Relaxed structures from a DFT study of the reaction Si2H5* → SiH2* + SiH3* (decomposition of an adsorbed fragment; the group's SiH3 moves to a surface Si atom that is three or more bonds from its site, and its Si atom bonds to a surface Si atom that is bonded to its site) at neighbouring atoms of two dimers in one row (Si-Si2H5 and Si-H) on otherwise clean Si(001)-2×1

They can include metastable forms and reference structures, such as a clean host or a free molecule. Learned potentials proposed many of the starting structures, and made any amorphous part.

A slab (H38Si114), relaxed in r2SCAN+rVV10 with the first 64 atoms held:
152
Lattice="15.3748 0 0 0 15.3748 0 0 0 27.5" pbc="T T F"
H 1.922 0.789 6
H 5.766 0.789 6
H 9.609 0.789 6
H 13.453 0.789 6
H 1.922 3.055 6
H 5.766 3.055 6
H 9.609 3.055 6
H 13.453 3.055 6
H 1.922 4.633 6
H 5.766 4.633 6
H 9.609 4.633 6
H 13.453 4.633 6
H 1.922 6.899 6
H 5.766 6.899 6
H 9.609 6.899 6
H 13.453 6.899 6
H 1.922 8.476 6
H 5.766 8.476 6
H 9.609 8.476 6
H 13.453 8.476 6
H 1.922 10.742 6
H 5.766 10.742 6
H 9.609 10.742 6
H 13.453 10.742 6
H 1.922 12.32 6
H 5.766 12.32 6
H 9.609 12.32 6
H 13.453 12.32 6
H 1.922 14.586 6
H 5.766 14.586 6
H 9.609 14.586 6
H 13.453 14.586 6
Si 1.922 1.922 6.968
Si 5.766 1.922 6.968
Si 9.609 1.922 6.968
Si 13.453 1.922 6.968
Si 1.922 5.766 6.968
Si 5.766 5.766 6.968
Si 9.609 5.766 6.968
Si 13.453 5.766 6.968
Si 1.922 9.609 6.968
Si 5.766 9.609 6.968
Si 9.609 9.609 6.968
Si 13.453 9.609 6.968
Si 1.922 13.453 6.968
Si 5.766 13.453 6.968
Si 9.609 13.453 6.968
Si 13.453 13.453 6.968
Si 0 1.922 8.327
Si 3.844 1.922 8.327
Si 7.687 1.922 8.327
Si 11.531 1.922 8.327
Si 0 5.766 8.327
Si 3.844 5.766 8.327
Si 7.687 5.766 8.327
Si 11.531 5.766 8.327
Si 0 9.609 8.327
Si 3.844 9.609 8.327
Si 7.687 9.609 8.327
Si 11.531 9.609 8.327
Si 0 13.453 8.327
Si 3.844 13.453 8.327
Si 7.687 13.453 8.327
Si 11.531 13.453 8.327
Si 3.901 0.002 9.677
Si 7.669 0.001 9.684
Si 11.586 -0.001 9.688
Si 15.353 0 9.686
Si 3.863 3.843 9.686
Si 7.627 3.845 9.685
Si 11.544 3.842 9.686
Si 15.316 3.842 9.678
Si 3.904 7.686 9.678
Si 7.668 7.688 9.685
Si 11.582 7.689 9.687
Si 15.357 7.687 9.686
Si 3.865 11.531 9.683
Si 7.64 11.528 9.688
Si 11.557 11.531 9.681
Si 15.317 11.532 9.679
Si 1.949 0 10.939
Si 1.892 3.844 10.941
Si 1.953 7.687 10.94
Si 1.896 11.532 10.938
Si 9.58 3.847 10.952
Si 9.628 7.694 10.956
Si 9.602 11.518 10.95
Si 9.63 15.369 10.954
Si 5.786 0.01 11.129
Si 13.476 -0.001 11.145
Si 5.739 3.846 11.145
Si 13.429 3.836 11.13
Si 5.785 7.682 11.135
Si 13.475 7.69 11.137
Si 5.745 11.53 11.136
Si 13.435 11.537 11.135
Si 1.919 1.921 12.267
Si 9.603 1.92 12.279
Si 1.927 5.765 12.269
Si 9.574 5.771 12.269
Si 1.927 9.611 12.265
Si 9.613 9.61 12.288
Si 9.639 13.438 12.265
Si 1.92 13.453 12.266
Si 13.472 5.758 12.529
Si 5.76 9.606 12.537
Si 13.47 9.614 12.539
Si 5.749 13.464 12.526
Si 5.764 1.921 12.552
Si 13.45 1.925 12.551
Si 5.77 5.765 12.555
Si 13.45 13.453 12.554
Si 7.785 13.423 13.749
Si 3.734 1.817 13.802
Si 11.424 1.819 13.81
Si 0.103 2.028 13.803
Si 7.785 2.037 13.819
Si 0.11 5.656 13.802
Si 7.801 5.707 13.798
Si 11.438 5.794 13.758
Si 3.743 5.874 13.806
Si 3.742 9.502 13.8
Si 7.793 9.606 13.766
Si 11.447 9.613 13.787
Si 0.115 9.722 13.8
Si 0.106 13.341 13.801
Si 11.418 13.521 13.797
Si 3.735 13.565 13.8
Si 8.72 0.033 14.538
Si 2.854 3.847 14.538
Si 10.493 3.821 14.543
Si 0.989 7.688 14.534
Si 2.857 11.532 14.531
Si 0.983 15.372 14.537
Si 10.75 7.69 14.938
Si 10.814 11.555 14.923
Si 8.347 7.669 14.99
Si 8.424 11.525 14.988
Si 8.277 3.87 15.243
Si 10.936 15.362 15.234
Si 3.208 0.003 15.258
Si 0.629 3.842 15.259
Si 3.212 7.69 15.258
Si 0.634 11.532 15.268
H 7.877 11.557 16.375
Si 7.555 7.867 17.186
H 6.328 8.712 17.164
H 9.903 9.938 17.605
H 7.202 6.539 17.755
Si 9.269 8.867 18.423
H 10.303 7.845 18.724
H 8.792 9.464 19.697

A slab (H38Si114), relaxed in r2SCAN+rVV10 with the first 64 atoms held:
152
Lattice="15.3748 0 0 0 15.3748 0 0 0 27.5" pbc="T T F"
H 1.922 0.789 6
H 5.766 0.789 6
H 9.609 0.789 6
H 13.453 0.789 6
H 1.922 3.055 6
H 5.766 3.055 6
H 9.609 3.055 6
H 13.453 3.055 6
H 1.922 4.633 6
H 5.766 4.633 6
H 9.609 4.633 6
H 13.453 4.633 6
H 1.922 6.899 6
H 5.766 6.899 6
H 9.609 6.899 6
H 13.453 6.899 6
H 1.922 8.476 6
H 5.766 8.476 6
H 9.609 8.476 6
H 13.453 8.476 6
H 1.922 10.742 6
H 5.766 10.742 6
H 9.609 10.742 6
H 13.453 10.742 6
H 1.922 12.32 6
H 5.766 12.32 6
H 9.609 12.32 6
H 13.453 12.32 6
H 1.922 14.586 6
H 5.766 14.586 6
H 9.609 14.586 6
H 13.453 14.586 6
Si 1.922 1.922 6.968
Si 5.766 1.922 6.968
Si 9.609 1.922 6.968
Si 13.453 1.922 6.968
Si 1.922 5.766 6.968
Si 5.766 5.766 6.968
Si 9.609 5.766 6.968
Si 13.453 5.766 6.968
Si 1.922 9.609 6.968
Si 5.766 9.609 6.968
Si 9.609 9.609 6.968
Si 13.453 9.609 6.968
Si 1.922 13.453 6.968
Si 5.766 13.453 6.968
Si 9.609 13.453 6.968
Si 13.453 13.453 6.968
Si 0 1.922 8.327
Si 3.844 1.922 8.327
Si 7.687 1.922 8.327
Si 11.531 1.922 8.327
Si 0 5.766 8.327
Si 3.844 5.766 8.327
Si 7.687 5.766 8.327
Si 11.531 5.766 8.327
Si 0 9.609 8.327
Si 3.844 9.609 8.327
Si 7.687 9.609 8.327
Si 11.531 9.609 8.327
Si 0 13.453 8.327
Si 3.844 13.453 8.327
Si 7.687 13.453 8.327
Si 11.531 13.453 8.327
Si 3.902 0.004 9.686
Si 7.667 0.004 9.699
Si 11.546 0.007 9.716
Si 15.341 0.001 9.691
Si 3.868 3.837 9.679
Si 7.647 3.839 9.683
Si 11.578 3.831 9.662
Si 15.332 3.841 9.672
Si 3.892 7.694 9.666
Si 7.661 7.692 9.672
Si 11.595 7.702 9.672
Si 15.36 7.69 9.682
Si 3.87 11.527 9.695
Si 7.636 11.527 9.693
Si 11.537 11.522 9.694
Si 15.315 11.53 9.677
Si 1.942 0 10.939
Si 1.904 3.844 10.94
Si 9.628 3.802 10.913
Si 1.952 7.689 10.94
Si 9.634 7.729 10.913
Si 1.892 11.531 10.94
Si 9.593 0.025 11.03
Si 9.578 11.505 10.982
Si 5.746 3.828 11.125
Si 13.452 3.838 11.117
Si 5.769 7.703 11.105
Si 13.481 7.694 11.13
Si 13.429 11.527 11.13
Si 5.787 0.009 11.152
Si 13.454 0.003 11.153
Si 5.753 11.521 11.161
Si 9.713 5.764 12.106
Si 1.919 1.922 12.265
Si 1.946 5.766 12.267
Si 1.913 9.61 12.268
Si 9.563 9.583 12.331
Si 9.586 13.432 12.293
Si 1.914 13.453 12.267
Si 9.572 1.97 12.37
Si 5.749 5.774 12.469
Si 13.497 5.761 12.508
Si 13.45 9.609 12.545
Si 13.454 13.442 12.544
Si 5.765 1.933 12.58
Si 13.458 1.938 12.551
Si 5.763 9.584 12.57
Si 5.751 13.457 12.553
Si 7.875 5.77 13.469
Si 11.452 5.772 13.682
Si 3.727 1.814 13.803
Si 0.109 2.038 13.802
Si 11.44 1.972 13.827
Si 0.125 5.659 13.79
Si 3.766 5.874 13.803
Si 3.727 9.497 13.802
Si 11.412 9.582 13.784
Si 0.098 9.717 13.805
Si 0.1 13.343 13.803
Si 7.777 13.425 13.8
Si 11.418 13.418 13.777
Si 3.726 13.562 13.804
Si 7.756 2.03 13.915
Si 7.764 9.522 13.89
Si 0.979 0.001 14.536
Si 2.86 3.851 14.535
Si 0.991 7.689 14.535
Si 2.848 11.529 14.538
Si 8.445 0.013 14.897
Si 10.743 0.003 14.857
Si 10.795 3.925 14.94
Si 8.405 4.071 15.005
Si 8.418 7.482 14.984
Si 10.82 7.629 14.967
Si 8.376 11.498 15.039
Si 10.772 11.502 14.96
Si 3.202 0.001 15.263
Si 0.633 3.853 15.261
Si 3.216 7.684 15.262
Si 0.623 11.53 15.262
H 6.145 5.792 16.393
H 7.871 11.542 16.442
Si 7.634 5.789 16.5
H 13.262 7.544 16.954
Si 11.78 7.547 17.095
H 11.364 6.311 17.807
H 7.997 5.796 17.947
H 11.379 8.73 17.9

A slab (H38Si114), relaxed in r2SCAN+rVV10 with the first 64 atoms held:
152
Lattice="15.3748 0 0 0 15.3748 0 0 0 27.5" pbc="T T F"
H 1.922 0.789 6
H 5.766 0.789 6
H 9.609 0.789 6
H 13.453 0.789 6
H 1.922 3.055 6
H 5.766 3.055 6
H 9.609 3.055 6
H 13.453 3.055 6
H 1.922 4.633 6
H 5.766 4.633 6
H 9.609 4.633 6
H 13.453 4.633 6
H 1.922 6.899 6
H 5.766 6.899 6
H 9.609 6.899 6
H 13.453 6.899 6
H 1.922 8.476 6
H 5.766 8.476 6
H 9.609 8.476 6
H 13.453 8.476 6
H 1.922 10.742 6
H 5.766 10.742 6
H 9.609 10.742 6
H 13.453 10.742 6
H 1.922 12.32 6
H 5.766 12.32 6
H 9.609 12.32 6
H 13.453 12.32 6
H 1.922 14.586 6
H 5.766 14.586 6
H 9.609 14.586 6
H 13.453 14.586 6
Si 1.922 1.922 6.968
Si 5.766 1.922 6.968
Si 9.609 1.922 6.968
Si 13.453 1.922 6.968
Si 1.922 5.766 6.968
Si 5.766 5.766 6.968
Si 9.609 5.766 6.968
Si 13.453 5.766 6.968
Si 1.922 9.609 6.968
Si 5.766 9.609 6.968
Si 9.609 9.609 6.968
Si 13.453 9.609 6.968
Si 1.922 13.453 6.968
Si 5.766 13.453 6.968
Si 9.609 13.453 6.968
Si 13.453 13.453 6.968
Si 0 1.922 8.327
Si 3.844 1.922 8.327
Si 7.687 1.922 8.327
Si 11.531 1.922 8.327
Si 0 5.766 8.327
Si 3.844 5.766 8.327
Si 7.687 5.766 8.327
Si 11.531 5.766 8.327
Si 0 9.609 8.327
Si 3.844 9.609 8.327
Si 7.687 9.609 8.327
Si 11.531 9.609 8.327
Si 0 13.453 8.327
Si 3.844 13.453 8.327
Si 7.687 13.453 8.327
Si 11.531 13.453 8.327
Si 3.901 0.004 9.686
Si 7.665 0.001 9.696
Si 11.547 0.006 9.715
Si 15.339 0.001 9.692
Si 3.863 3.837 9.677
Si 7.638 3.841 9.675
Si 11.578 3.832 9.659
Si 15.33 3.841 9.672
Si 3.893 7.694 9.666
Si 7.667 7.693 9.676
Si 11.596 7.703 9.674
Si 15.358 7.69 9.683
Si 3.872 11.528 9.695
Si 7.644 11.527 9.7
Si 11.536 11.522 9.698
Si 15.315 11.53 9.678
Si 1.941 0.001 10.939
Si 1.901 3.844 10.941
Si 9.619 3.804 10.894
Si 1.952 7.689 10.939
Si 9.64 7.73 10.921
Si 1.894 11.532 10.938
Si 9.591 0.015 11.023
Si 9.585 11.504 11
Si 5.786 0.007 11.149
Si 5.74 3.825 11.119
Si 13.451 3.839 11.116
Si 5.771 7.704 11.104
Si 13.481 7.694 11.134
Si 13.429 11.529 11.133
Si 13.453 0.005 11.154
Si 5.755 11.522 11.162
Si 9.712 5.76 12.101
Si 1.914 1.921 12.268
Si 9.564 1.966 12.336
Si 1.945 5.767 12.267
Si 1.916 9.611 12.266
Si 9.588 13.436 12.311
Si 1.915 13.454 12.266
Si 9.566 9.575 12.354
Si 5.747 5.77 12.461
Si 13.496 5.759 12.512
Si 13.456 9.611 12.548
Si 13.454 13.445 12.547
Si 5.763 1.932 12.573
Si 13.448 1.941 12.553
Si 5.764 9.586 12.57
Si 5.752 13.458 12.554
Si 7.871 5.767 13.459
Si 11.447 5.758 13.684
Si 3.728 1.81 13.8
Si 0.101 2.039 13.806
Si 11.407 1.982 13.794
Si 0.125 5.658 13.794
Si 3.768 5.875 13.798
Si 3.729 9.498 13.801
Si 11.431 9.597 13.809
Si 0.105 9.719 13.804
Si 0.102 13.344 13.801
Si 7.772 13.425 13.809
Si 11.426 13.429 13.796
Si 3.726 13.564 13.804
Si 7.76 2.024 13.895
Si 7.756 9.525 13.898
Si 0.977 0.003 14.535
Si 2.87 3.849 14.527
Si 0.995 7.689 14.533
Si 2.851 11.53 14.536
Si 8.441 0.016 14.905
Si 10.744 0.017 14.865
Si 10.79 7.629 14.907
Si 10.8 3.92 14.991
Si 8.401 4.067 14.99
Si 8.402 7.479 14.98
Si 8.375 11.501 15.043
Si 10.776 11.513 14.973
Si 3.199 0.001 15.264
Si 0.65 3.852 15.259
Si 3.221 7.684 15.26
Si 0.627 11.532 15.263
H 6.131 5.78 16.368
H 7.873 11.544 16.447
Si 7.619 5.778 16.488
H 13.142 4.095 17.119
Si 11.657 4.043 17.161
H 11.147 5.272 17.824
H 7.969 5.783 17.937
H 11.231 2.859 17.952

A slab (H38Si114), relaxed in r2SCAN+rVV10 with the first 64 atoms held:
152
Lattice="15.3748 0 0 0 15.3748 0 0 0 27.5" pbc="T T F"
H 1.922 0.789 6
H 5.766 0.789 6
H 9.609 0.789 6
H 13.453 0.789 6
H 1.922 3.055 6
H 5.766 3.055 6
H 9.609 3.055 6
H 13.453 3.055 6
H 1.922 4.633 6
H 5.766 4.633 6
H 9.609 4.633 6
H 13.453 4.633 6
H 1.922 6.899 6
H 5.766 6.899 6
H 9.609 6.899 6
H 13.453 6.899 6
H 1.922 8.476 6
H 5.766 8.476 6
H 9.609 8.476 6
H 13.453 8.476 6
H 1.922 10.742 6
H 5.766 10.742 6
H 9.609 10.742 6
H 13.453 10.742 6
H 1.922 12.32 6
H 5.766 12.32 6
H 9.609 12.32 6
H 13.453 12.32 6
H 1.922 14.586 6
H 5.766 14.586 6
H 9.609 14.586 6
H 13.453 14.586 6
Si 1.922 1.922 6.968
Si 5.766 1.922 6.968
Si 9.609 1.922 6.968
Si 13.453 1.922 6.968
Si 1.922 5.766 6.968
Si 5.766 5.766 6.968
Si 9.609 5.766 6.968
Si 13.453 5.766 6.968
Si 1.922 9.609 6.968
Si 5.766 9.609 6.968
Si 9.609 9.609 6.968
Si 13.453 9.609 6.968
Si 1.922 13.453 6.968
Si 5.766 13.453 6.968
Si 9.609 13.453 6.968
Si 13.453 13.453 6.968
Si 0 1.922 8.327
Si 3.844 1.922 8.327
Si 7.687 1.922 8.327
Si 11.531 1.922 8.327
Si 0 5.766 8.327
Si 3.844 5.766 8.327
Si 7.687 5.766 8.327
Si 11.531 5.766 8.327
Si 0 9.609 8.327
Si 3.844 9.609 8.327
Si 7.687 9.609 8.327
Si 11.531 9.609 8.327
Si 0 13.453 8.327
Si 3.844 13.453 8.327
Si 7.687 13.453 8.327
Si 11.531 13.453 8.327
Si 3.902 0.004 9.685
Si 7.672 0.003 9.698
Si 11.556 0.007 9.714
Si 15.342 0.001 9.691
Si 3.862 3.837 9.679
Si 7.638 3.842 9.677
Si 11.576 3.83 9.664
Si 15.326 3.84 9.675
Si 3.893 7.694 9.667
Si 7.663 7.692 9.672
Si 11.596 7.702 9.673
Si 15.361 7.69 9.681
Si 3.869 11.527 9.695
Si 7.636 11.527 9.694
Si 11.537 11.523 9.697
Si 15.311 11.531 9.68
Si 1.943 0 10.938
Si 1.9 3.843 10.941
Si 9.615 3.809 10.903
Si 1.952 7.689 10.94
Si 9.635 7.728 10.913
Si 1.89 11.533 10.94
Si 9.603 0.016 11.024
Si 9.577 11.501 10.986
Si 5.791 0.01 11.146
Si 5.742 3.83 11.122
Si 13.448 3.831 11.125
Si 5.772 7.704 11.106
Si 13.484 7.694 11.129
Si 13.427 11.533 11.14
Si 13.461 0.002 11.158
Si 5.754 11.519 11.16
Si 9.717 5.764 12.108
Si 1.917 1.921 12.267
Si 1.946 5.766 12.267
Si 1.915 9.611 12.267
Si 9.567 9.58 12.332
Si 9.615 13.427 12.3
Si 1.916 13.455 12.268
Si 9.591 1.972 12.352
Si 5.751 5.774 12.47
Si 13.501 5.761 12.507
Si 13.452 9.608 12.544
Si 5.751 13.46 12.547
Si 5.764 1.933 12.572
Si 13.445 1.93 12.564
Si 5.768 9.585 12.573
Si 13.444 13.447 12.561
Si 7.878 5.775 13.47
Si 11.459 5.767 13.683
Si 3.728 1.813 13.803
Si 11.416 1.904 13.834
Si 0.105 2.035 13.806
Si 0.128 5.658 13.792
Si 3.767 5.875 13.801
Si 3.729 9.498 13.801
Si 11.416 9.584 13.78
Si 0.101 9.719 13.805
Si 0.102 13.347 13.804
Si 7.776 13.403 13.795
Si 11.414 13.478 13.817
Si 3.728 13.565 13.805
Si 7.753 2.056 13.91
Si 7.771 9.527 13.894
Si 0.987 0.002 14.538
Si 2.863 3.851 14.535
Si 0.994 7.69 14.534
Si 2.853 11.53 14.538
Si 8.704 0.026 14.583
Si 10.823 3.898 14.919
Si 8.44 4.082 15.003
Si 8.426 7.484 14.986
Si 10.829 7.628 14.966
Si 8.416 11.496 15.045
Si 10.809 11.515 14.955
Si 10.918 0 15.148
Si 3.21 0.002 15.27
Si 0.637 3.851 15.262
Si 3.22 7.685 15.262
Si 0.628 11.533 15.263
H 6.159 5.777 16.39
H 7.892 11.557 16.44
Si 7.648 5.786 16.502
H 13.268 7.537 16.957
Si 11.786 7.549 17.096
H 11.362 6.32 17.815
H 8.007 5.79 17.949
H 11.39 8.739 17.892

A slab (H38Si114), relaxed in r2SCAN+rVV10 with the first 64 atoms held:
152
Lattice="15.3748 0 0 0 15.3748 0 0 0 27.5" pbc="T T F"
H 1.922 0.789 6
H 5.766 0.789 6
H 9.609 0.789 6
H 13.453 0.789 6
H 1.922 3.055 6
H 5.766 3.055 6
H 9.609 3.055 6
H 13.453 3.055 6
H 1.922 4.633 6
H 5.766 4.633 6
H 9.609 4.633 6
H 13.453 4.633 6
H 1.922 6.899 6
H 5.766 6.899 6
H 9.609 6.899 6
H 13.453 6.899 6
H 1.922 8.476 6
H 5.766 8.476 6
H 9.609 8.476 6
H 13.453 8.476 6
H 1.922 10.742 6
H 5.766 10.742 6
H 9.609 10.742 6
H 13.453 10.742 6
H 1.922 12.32 6
H 5.766 12.32 6
H 9.609 12.32 6
H 13.453 12.32 6
H 1.922 14.586 6
H 5.766 14.586 6
H 9.609 14.586 6
H 13.453 14.586 6
Si 1.922 1.922 6.968
Si 5.766 1.922 6.968
Si 9.609 1.922 6.968
Si 13.453 1.922 6.968
Si 1.922 5.766 6.968
Si 5.766 5.766 6.968
Si 9.609 5.766 6.968
Si 13.453 5.766 6.968
Si 1.922 9.609 6.968
Si 5.766 9.609 6.968
Si 9.609 9.609 6.968
Si 13.453 9.609 6.968
Si 1.922 13.453 6.968
Si 5.766 13.453 6.968
Si 9.609 13.453 6.968
Si 13.453 13.453 6.968
Si 0 1.922 8.327
Si 3.844 1.922 8.327
Si 7.687 1.922 8.327
Si 11.531 1.922 8.327
Si 0 5.766 8.327
Si 3.844 5.766 8.327
Si 7.687 5.766 8.327
Si 11.531 5.766 8.327
Si 0 9.609 8.327
Si 3.844 9.609 8.327
Si 7.687 9.609 8.327
Si 11.531 9.609 8.327
Si 0 13.453 8.327
Si 3.844 13.453 8.327
Si 7.687 13.453 8.327
Si 11.531 13.453 8.327
Si 3.901 0.004 9.685
Si 7.67 0.002 9.696
Si 11.556 0.006 9.712
Si 15.339 0.001 9.691
Si 3.859 3.837 9.677
Si 7.633 3.842 9.672
Si 11.574 3.831 9.662
Si 15.324 3.84 9.675
Si 3.896 7.694 9.667
Si 7.669 7.693 9.678
Si 11.598 7.703 9.674
Si 15.36 7.69 9.683
Si 3.87 11.528 9.695
Si 7.64 11.525 9.697
Si 11.535 11.522 9.698
Si 15.311 11.532 9.681
Si 1.941 0.001 10.937
Si 1.897 3.843 10.941
Si 9.61 3.806 10.892
Si 1.954 7.688 10.94
Si 9.642 7.729 10.924
Si 1.891 11.533 10.94
Si 9.601 0.016 11.018
Si 9.58 11.497 10.994
Si 5.79 0.009 11.145
Si 5.739 3.828 11.118
Si 13.445 3.832 11.124
Si 5.775 7.704 11.108
Si 13.484 7.693 11.132
Si 13.425 11.535 11.139
Si 13.457 0.007 11.158
Si 5.754 11.52 11.16
Si 9.715 5.758 12.104
Si 1.913 1.92 12.267
Si 9.585 1.968 12.335
Si 1.945 5.765 12.268
Si 1.919 9.61 12.265
Si 9.611 13.431 12.299
Si 1.914 13.456 12.267
Si 9.57 9.574 12.356
Si 5.75 5.769 12.466
Si 13.498 5.758 12.511
Si 13.46 9.611 12.544
Si 5.75 13.46 12.547
Si 5.763 1.932 12.568
Si 13.432 1.935 12.568
Si 5.768 9.587 12.575
Si 13.439 13.451 12.559
Si 7.875 5.771 13.465
Si 11.452 5.751 13.684
Si 3.727 1.809 13.798
Si 11.391 1.918 13.826
Si 0.099 2.036 13.805
Si 0.126 5.655 13.795
Si 3.769 5.875 13.799
Si 3.73 9.497 13.802
Si 11.44 9.597 13.807
Si 0.107 9.718 13.803
Si 0.099 13.348 13.801
Si 7.773 13.405 13.797
Si 11.408 13.499 13.814
Si 3.726 13.566 13.803
Si 7.756 2.053 13.899
Si 7.763 9.527 13.904
Si 0.982 0.004 14.537
Si 2.869 3.849 14.528
Si 0.996 7.688 14.532
Si 2.852 11.53 14.535
Si 8.703 0.026 14.592
Si 10.8 7.627 14.905
Si 10.803 11.533 14.943
Si 10.831 3.9 14.988
Si 8.434 4.079 14.997
Si 8.414 7.481 14.985
Si 8.411 11.499 15.046
Si 10.918 0.016 15.158
Si 3.207 0.003 15.268
Si 0.649 3.848 15.26
Si 3.221 7.684 15.26
Si 0.629 11.534 15.258
H 6.149 5.776 16.374
H 7.905 11.564 16.447
Si 7.637 5.781 16.496
H 13.142 4.188 17.137
Si 11.658 4.09 17.165
H 11.108 5.323 17.79
H 7.986 5.786 17.946
H 11.259 2.917 17.984

A slab (H38Si114), relaxed in r2SCAN+rVV10 with the first 64 atoms held:
152
Lattice="15.3748 0 0 0 15.3748 0 0 0 27.5" pbc="T T F"
H 1.922 0.789 6
H 5.766 0.789 6
H 9.609 0.789 6
H 13.453 0.789 6
H 1.922 3.055 6
H 5.766 3.055 6
H 9.609 3.055 6
H 13.453 3.055 6
H 1.922 4.633 6
H 5.766 4.633 6
H 9.609 4.633 6
H 13.453 4.633 6
H 1.922 6.899 6
H 5.766 6.899 6
H 9.609 6.899 6
H 13.453 6.899 6
H 1.922 8.476 6
H 5.766 8.476 6
H 9.609 8.476 6
H 13.453 8.476 6
H 1.922 10.742 6
H 5.766 10.742 6
H 9.609 10.742 6
H 13.453 10.742 6
H 1.922 12.32 6
H 5.766 12.32 6
H 9.609 12.32 6
H 13.453 12.32 6
H 1.922 14.586 6
H 5.766 14.586 6
H 9.609 14.586 6
H 13.453 14.586 6
Si 1.922 1.922 6.968
Si 5.766 1.922 6.968
Si 9.609 1.922 6.968
Si 13.453 1.922 6.968
Si 1.922 5.766 6.968
Si 5.766 5.766 6.968
Si 9.609 5.766 6.968
Si 13.453 5.766 6.968
Si 1.922 9.609 6.968
Si 5.766 9.609 6.968
Si 9.609 9.609 6.968
Si 13.453 9.609 6.968
Si 1.922 13.453 6.968
Si 5.766 13.453 6.968
Si 9.609 13.453 6.968
Si 13.453 13.453 6.968
Si 0 1.922 8.327
Si 3.844 1.922 8.327
Si 7.687 1.922 8.327
Si 11.531 1.922 8.327
Si 0 5.766 8.327
Si 3.844 5.766 8.327
Si 7.687 5.766 8.327
Si 11.531 5.766 8.327
Si 0 9.609 8.327
Si 3.844 9.609 8.327
Si 7.687 9.609 8.327
Si 11.531 9.609 8.327
Si 0 13.453 8.327
Si 3.844 13.453 8.327
Si 7.687 13.453 8.327
Si 11.531 13.453 8.327
Si 3.901 0.004 9.685
Si 7.669 0.002 9.696
Si 11.557 0.006 9.712
Si 15.341 0.001 9.691
Si 3.859 3.837 9.677
Si 7.631 3.842 9.671
Si 11.574 3.83 9.662
Si 15.324 3.84 9.674
Si 3.897 7.693 9.668
Si 7.669 7.693 9.678
Si 11.598 7.703 9.674
Si 15.361 7.69 9.682
Si 3.87 11.528 9.695
Si 7.639 11.525 9.697
Si 11.535 11.523 9.699
Si 15.311 11.531 9.681
Si 1.942 0.001 10.938
Si 1.897 3.843 10.941
Si 9.607 3.807 10.89
Si 1.954 7.688 10.939
Si 9.643 7.728 10.924
Si 1.892 11.532 10.94
Si 9.601 0.014 11.015
Si 9.579 11.495 10.994
Si 5.79 0.011 11.147
Si 5.737 3.829 11.119
Si 13.446 3.831 11.123
Si 5.776 7.703 11.111
Si 13.484 7.694 11.131
Si 13.426 11.535 11.14
Si 13.459 0.005 11.156
Si 5.754 11.52 11.16
Si 9.716 5.757 12.104
Si 1.913 1.921 12.268
Si 9.585 1.967 12.329
Si 1.945 5.766 12.267
Si 1.919 9.61 12.266
Si 9.614 13.43 12.296
Si 1.916 13.455 12.266
Si 9.573 9.573 12.358
Si 5.751 5.768 12.47
Si 13.498 5.759 12.507
Si 13.459 9.611 12.543
Si 5.75 13.46 12.547
Si 5.763 1.936 12.571
Si 13.434 1.933 12.565
Si 5.768 9.587 12.576
Si 13.442 13.452 12.559
Si 7.879 5.768 13.467
Si 11.454 5.75 13.68
Si 3.726 1.814 13.801
Si 11.391 1.919 13.817
Si 0.098 2.035 13.805
Si 0.125 5.657 13.791
Si 3.766 5.875 13.802
Si 3.73 9.497 13.803
Si 11.441 9.596 13.809
Si 0.106 9.719 13.802
Si 0.1 13.349 13.801
Si 7.775 13.406 13.793
Si 11.412 13.499 13.814
Si 3.727 13.566 13.804
Si 7.76 2.058 13.9
Si 7.764 9.528 13.904
Si 0.982 0.005 14.538
Si 2.862 3.851 14.534
Si 0.991 7.688 14.532
Si 2.852 11.531 14.535
Si 8.708 0.029 14.581
Si 10.806 7.624 14.906
Si 10.809 11.535 14.947
Si 10.852 3.899 14.989
Si 8.452 4.081 15.001
Si 8.419 7.481 14.983
Si 8.415 11.501 15.044
Si 10.92 0.019 15.155
Si 3.207 0.003 15.266
Si 0.637 3.85 15.261
Si 3.215 7.684 15.261
Si 0.629 11.534 15.257
H 6.162 5.768 16.392
H 7.902 11.569 16.442
Si 7.651 5.781 16.5
Si 11.809 4.013 17.134
H 12.629 5.247 17.248
H 12.679 2.83 17.355
H 8.016 5.789 17.946
H 10.757 4.041 18.184
